Relaxed structures: Pna21 BiInO3(100) on P-3m1 CaMg2N2(10-11)

2 cells of BiInO3(100) on 4 of CaMg2N2(10-11), with [001] along [01-1-1]; the film is strained by +3.2% and −1.2% in the plane and −0.7% along its normal. The learned potential PET-MAD placed the film on the substrate, for up to three pairs of terminations. DFT then relaxed up to 6 Å on each side of the interface, with the rest of the substrate held and the rest of the film rigid, and the same atoms of each slab alone.

The interface (28 Bi, 28 Ca, 28 In, 56 Mg, 56 N and 84 O atoms), relaxed in r2SCAN+rVV10:
280
Lattice="-5.2847 6.768 0 -8.8079 -6.768 0 0 0 53.76" pbc="T T F"
Mg -8.811 -4.423 7.408
Mg -10.573 2.345 7.408
Mg -7.05 2.345 7.408
Mg -3.527 2.345 7.408
N -10.572 -3.468 7.944
N -7.049 -3.468 7.944
N -8.81 3.3 7.944
N -5.287 3.3 7.944
Ca -12.327 -1.421 8.047
Ca -8.804 -1.421 8.047
Ca -5.28 -1.421 8.047
Ca -7.042 5.347 8.047
N -8.811 -6.386 8.379
N -10.572 0.382 8.379
N -7.049 0.382 8.379
N -3.526 0.382 8.379
Mg -12.335 1.321 9.038
Mg -8.812 1.321 9.038
Mg -5.288 1.321 9.038
Mg -1.765 1.321 9.038
Mg -10.57 -2.973 9.993
Mg -7.046 -2.973 9.993
Mg -8.808 3.795 9.993
Mg -5.285 3.795 9.993
N -12.331 -2.022 10.659
N -8.807 -2.022 10.659
N -5.284 -2.022 10.659
N -7.046 4.746 10.659
Ca -10.57 -0.133 10.861
Ca -7.047 -0.133 10.861
Ca -3.524 -0.133 10.861
Ca -5.285 6.635 10.861
N -7.046 -4.982 11.073
N -8.808 1.786 11.073
N -5.285 1.786 11.073
N -1.762 1.786 11.073
Mg -8.808 -4.023 11.693
Mg -5.285 -4.022 11.693
Mg -7.047 2.745 11.693
Mg -3.524 2.745 11.693
Mg -12.331 -1.592 12.739
Mg -8.808 -1.592 12.739
Mg -5.285 -1.592 12.739
Mg -7.046 5.176 12.739
N -10.569 -0.635 13.395
N -7.046 -0.636 13.395
N -3.523 -0.636 13.395
N -5.285 6.133 13.395
Ca -12.331 1.266 13.574
Ca -8.808 1.266 13.574
Ca -5.285 1.266 13.574
Ca -1.762 1.266 13.574
N -8.808 -3.601 13.753
N -5.285 -3.6 13.753
N -7.046 3.167 13.753
N -3.523 3.167 13.753
Mg -10.569 -2.644 14.409
Mg -7.046 -2.644 14.409
Mg -3.523 -2.644 14.409
Mg -5.285 4.124 14.409
Mg -10.569 -0.217 15.462
Mg -7.046 -0.217 15.462
Mg -3.523 -0.217 15.462
Mg -5.285 6.551 15.462
N -12.331 0.74 16.119
N -8.808 0.74 16.119
N -5.285 0.74 16.119
N -1.762 0.74 16.119
Ca -8.808 -4.127 16.298
Ca -10.569 2.641 16.298
Ca -7.046 2.641 16.298
Ca -3.523 2.641 16.298
N -10.569 -2.225 16.477
N -7.046 -2.225 16.477
N -3.523 -2.225 16.477
N -5.285 4.543 16.477
Mg -12.331 -1.268 17.133
Mg -8.808 -1.268 17.133
Mg -5.285 -1.268 17.133
Mg -1.762 -1.268 17.133
Mg -12.331 1.159 18.186
Mg -8.808 1.159 18.186
Mg -5.285 1.159 18.186
Mg -1.762 1.159 18.186
N -8.808 -4.652 18.842
N -10.569 2.115 18.842
N -7.046 2.115 18.842
N -3.523 2.115 18.842
Ca -10.569 -2.751 19.021
Ca -7.046 -2.751 19.021
Ca -8.808 4.017 19.021
Ca -5.285 4.017 19.021
N -12.331 -0.85 19.2
N -8.808 -0.85 19.2
N -5.285 -0.85 19.2
N -1.762 -0.85 19.2
Mg -8.808 -6.661 19.856
Mg -10.569 0.107 19.856
Mg -7.046 0.107 19.856
Mg -3.523 0.107 19.856
Mg -8.842 -4.22 20.896
Mg -10.546 2.535 20.906
Mg -7.04 2.528 20.928
Mg -3.503 2.503 20.948
N -7.067 -3.235 21.471
N -10.555 -3.266 21.628
N -8.814 3.461 21.572
N -5.261 3.457 21.559
Ca -12.324 -1.391 21.731
Ca -1.763 -1.35 21.743
Ca -8.81 -1.324 21.713
Ca -5.287 -1.346 21.728
N -8.831 -6.254 21.896
N -10.538 0.513 21.911
N -7.053 0.515 21.962
N -3.508 0.548 21.963
Mg -7.081 -5.326 22.457
Mg -5.292 1.432 22.65
Mg -8.777 1.48 22.654
Mg -1.716 1.463 22.68
Mg -6.957 -2.879 23.495
Mg -8.857 3.931 23.606
Mg -5.262 3.95 23.552
Mg -10.535 -2.788 23.667
N -7.044 4.917 24.088
N -5.324 -1.833 24.191
N -12.333 -1.92 24.287
N -6.929 -4.819 24.372
N -8.854 -1.854 24.439
Ca -3.519 -0.162 24.504
Ca -10.755 0.166 24.459
Ca -7.07 -0.119 24.688
Ca -5.293 6.59 24.685
N -5.255 1.91 24.769
N -8.732 2.047 24.851
N -1.637 2.003 24.855
Mg -8.546 -3.995 25.17
Mg -3.452 2.988 25.295
Mg -7.013 3.203 25.268
Mg -5.416 -3.686 25.423
O -7.408 -3.37 26.66
Bi -9.463 -1.698 26.679
O -3.332 0.083 26.671
O -10.393 0.21 26.659
O -6.136 3.631 26.941
O -8.784 -6.732 27.029
O -7.67 -0.491 27.071
Bi -5.283 1.554 27.093
O -4.626 -3.289 27.271
In -1.797 1.374 27.274
In -8.905 1.561 27.271
O -3.519 2.847 27.31
In -4.624 4.873 27.644
In -6.318 -2.015 27.785
Bi -7.31 -5.2 28.017
Bi -3.015 -1.661 27.985
O -9.252 -4.369 28.52
O -4.92 -0.824 28.683
O -11.726 -1.584 28.832
O -7.375 1.824 28.791
O -2.378 0.212 29.248
O -6.842 -3.222 29.408
O -9.746 0.839 29.451
O -5.295 4.26 29.607
Bi -7.889 0.062 30.098
Bi -3.375 3.384 30.151
O -7.655 -5.837 30.266
O -3.225 -2.406 30.269
In -8.595 -3.656 30.535
In -11.187 -0.315 30.472
In -6.795 3.089 30.47
In -4.148 -0.229 30.571
O -9.41 -1.719 30.811
O -4.986 1.701 30.801
Bi -5.146 -3.473 30.92
Bi -0.786 -0.094 30.86
O -10.083 -4.819 31.494
O -5.632 -1.443 31.523
O -12.121 -1.883 31.74
O -7.717 1.501 31.74
O -7.276 -3.576 32.243
O -2.872 -0.192 32.243
O -10.501 0.243 32.499
O -6.097 3.627 32.499
Bi -10.024 -1.82 33.109
Bi -5.62 1.564 33.109
O -4.51 -3.409 33.195
O -0.106 -0.025 33.195
In -6.379 -2.011 33.473
In -8.99 1.389 33.475
In -1.975 1.373 33.473
In -4.586 4.773 33.475
O -8.105 -0.759 33.746
O -3.701 2.625 33.746
Bi -7.407 -5.221 33.836
Bi -3.003 -1.837 33.836
O -9.28 -4.231 34.443
O -4.876 -0.847 34.443
O -11.652 -1.522 34.703
O -7.248 1.862 34.703
O -6.808 -3.214 35.209
O -2.404 0.17 35.209
O -9.719 0.844 35.468
O -5.315 4.228 35.468
Bi -7.848 -0.146 36.076
Bi -3.444 3.238 36.076
O -7.667 -5.835 36.162
O -3.263 -2.451 36.162
In -8.55 -3.687 36.437
In -11.225 -0.318 36.438
In -4.146 -0.303 36.437
In -6.821 3.066 36.438
O -9.354 -1.718 36.715
O -4.95 1.666 36.715
Bi -5.179 -3.512 36.799
Bi -0.775 -0.128 36.799
O -10.062 -4.835 37.41
O -5.658 -1.452 37.41
O -12.121 -1.883 37.667
O -7.717 1.501 37.667
O -7.276 -3.576 38.171
O -2.872 -0.192 38.171
O -10.501 0.243 38.426
O -6.097 3.627 38.426
Bi -10.024 -1.82 39.037
Bi -5.62 1.564 39.037
O -4.51 -3.409 39.123
O -0.106 -0.025 39.123
In -6.379 -2.011 39.401
In -8.99 1.389 39.403
In -1.975 1.373 39.401
In -4.586 4.773 39.403
O -8.105 -0.759 39.674
O -3.701 2.625 39.674
Bi -7.407 -5.221 39.764
Bi -3.003 -1.837 39.764
O -9.28 -4.231 40.37
O -4.876 -0.847 40.37
O -11.652 -1.522 40.631
O -7.248 1.862 40.631
O -6.808 -3.214 41.137
O -2.404 0.17 41.137
O -9.7 0.845 41.39
O -5.296 4.229 41.39
Bi -7.801 -0.173 41.958
Bi -3.397 3.211 41.958
O -7.652 -5.846 42.094
O -3.248 -2.462 42.094
In -8.528 -3.671 42.413
In -11.162 -0.33 42.361
In -4.124 -0.287 42.413
In -6.758 3.054 42.361
Bi -5.098 -3.535 42.689
O -9.304 -1.708 42.673
Bi -0.694 -0.151 42.689
O -4.9 1.676 42.673
O -10.104 -4.865 43.238
O -5.7 -1.481 43.238
O -12.068 -1.896 43.496
O -7.664 1.488 43.496
O -7.351 -3.672 44.308
O -2.947 -0.288 44.308
O -10.523 0.336 44.379
O -6.119 3.72 44.379
O -9.713 3.334 44.903
O -5.31 6.718 44.903
In -6.546 -1.871 45.163
Bi -10.178 -1.708 45.154
In -8.88 1.338 45.233
In -2.142 1.513 45.163
Bi -5.774 1.676 45.154
In -4.476 4.722 45.233
O -8.238 -0.725 45.602
O -3.834 2.659 45.602
Bi -7.606 -5.364 45.838
Bi -3.202 -1.98 45.838
O -9.465 -4.58 46.376
O -5.061 -1.196 46.376
O -11.87 -1.081 46.369
O -7.466 2.303 46.369

The strained slab of Pna21 BiInO3(100) alone (28 Bi, 28 In and 84 O atoms), relaxed in r2SCAN+rVV10:
140
Lattice="-5.2847 6.768 0 -8.8079 -6.768 0 0 0 33.6" pbc="T T F"
O -7.633 -3.246 6.875
O -3.23 0.139 6.875
O -10.125 0.322 6.882
O -5.72 3.706 6.881
Bi -9.799 -1.664 7.426
Bi -5.394 1.719 7.426
O -4.499 -3.265 7.635
O -0.095 0.119 7.636
In -6.336 -2.123 8.01
In -1.932 1.261 8.01
Bi -7.454 -5.034 8.086
Bi -3.05 -1.65 8.087
In -9.06 1.582 8.069
In -4.657 4.965 8.069
O -8.078 -0.819 8.323
O -3.673 2.565 8.324
O -9.348 -4.184 8.866
O -11.526 -1.478 8.948
O -4.944 -0.799 8.866
O -7.122 1.906 8.948
O -6.791 -3.253 9.742
O -2.387 0.131 9.741
O -9.659 0.879 9.992
O -5.255 4.263 9.992
O -7.67 -5.868 10.563
O -3.266 -2.484 10.563
Bi -7.824 -0.205 10.557
Bi -3.42 3.179 10.557
In -11.225 -0.321 10.825
In -6.821 3.063 10.824
In -8.536 -3.734 10.877
In -4.132 -0.35 10.877
O -9.331 -1.718 11.137
O -4.927 1.666 11.137
Bi -5.139 -3.539 11.28
Bi -0.735 -0.155 11.28
O -10.047 -4.841 11.852
O -5.643 -1.457 11.852
O -12.101 -1.869 12.101
O -7.697 1.515 12.101
O -7.256 -3.563 12.605
O -2.852 -0.179 12.605
O -10.481 0.257 12.861
O -6.077 3.641 12.861
Bi -10.004 -1.807 13.471
Bi -5.6 1.577 13.471
O -4.49 -3.395 13.557
O -0.086 -0.011 13.557
In -6.359 -1.997 13.835
In -8.97 1.402 13.837
In -1.955 1.387 13.835
In -4.566 4.787 13.837
O -8.085 -0.745 14.108
O -3.682 2.639 14.108
Bi -7.387 -5.207 14.198
Bi -2.983 -1.823 14.198
O -9.26 -4.217 14.805
O -4.856 -0.833 14.805
O -11.632 -1.508 15.065
O -7.228 1.876 15.065
O -6.788 -3.201 15.571
O -2.384 0.183 15.571
O -9.7 0.858 15.83
O -5.296 4.242 15.83
Bi -7.828 -0.132 16.438
Bi -3.424 3.252 16.438
O -7.647 -5.822 16.524
O -3.243 -2.438 16.524
In -8.531 -3.673 16.798
In -11.205 -0.304 16.8
In -4.127 -0.289 16.798
In -6.801 3.08 16.8
O -9.334 -1.704 17.077
O -4.931 1.68 17.077
Bi -5.159 -3.498 17.161
Bi -0.755 -0.114 17.161
O -10.042 -4.822 17.772
O -5.638 -1.438 17.772
O -12.101 -1.869 18.029
O -7.697 1.515 18.029
O -7.256 -3.563 18.533
O -2.852 -0.179 18.533
O -10.481 0.257 18.788
O -6.077 3.641 18.788
Bi -10.004 -1.807 19.399
Bi -5.6 1.577 19.399
O -4.49 -3.395 19.485
O -0.086 -0.011 19.485
In -6.359 -1.997 19.762
In -8.97 1.402 19.765
In -1.955 1.387 19.762
In -4.566 4.787 19.765
O -8.085 -0.745 20.036
O -3.682 2.639 20.036
Bi -7.387 -5.207 20.126
Bi -2.983 -1.823 20.126
O -9.26 -4.217 20.732
O -4.856 -0.833 20.732
O -11.632 -1.508 20.992
O -7.228 1.876 20.992
O -6.788 -3.201 21.498
O -2.384 0.183 21.498
O -9.68 0.858 21.752
O -5.276 4.242 21.752
Bi -7.782 -0.16 22.319
Bi -3.378 3.224 22.319
O -7.633 -5.832 22.456
O -3.229 -2.448 22.456
In -11.142 -0.316 22.723
In -6.738 3.068 22.723
In -8.508 -3.657 22.775
In -4.104 -0.273 22.775
O -9.284 -1.694 23.035
O -4.88 1.69 23.035
Bi -5.078 -3.522 23.051
Bi -0.674 -0.138 23.051
O -10.084 -4.851 23.6
O -5.68 -1.467 23.6
O -12.049 -1.882 23.858
O -7.645 1.502 23.858
O -7.331 -3.658 24.67
O -2.928 -0.274 24.67
O -10.503 0.35 24.741
O -6.099 3.734 24.741
O -9.694 3.348 25.265
O -5.29 6.732 25.265
In -6.526 -1.857 25.525
Bi -10.159 -1.694 25.516
In -2.122 1.527 25.525
Bi -5.755 1.69 25.516
In -8.86 1.352 25.595
In -4.456 4.736 25.595
O -8.219 -0.711 25.964
O -3.815 2.673 25.964
Bi -7.586 -5.35 26.2
Bi -3.182 -1.966 26.2
O -9.445 -4.567 26.738
O -5.041 -1.183 26.738
O -11.85 -1.067 26.731
O -7.446 2.317 26.731
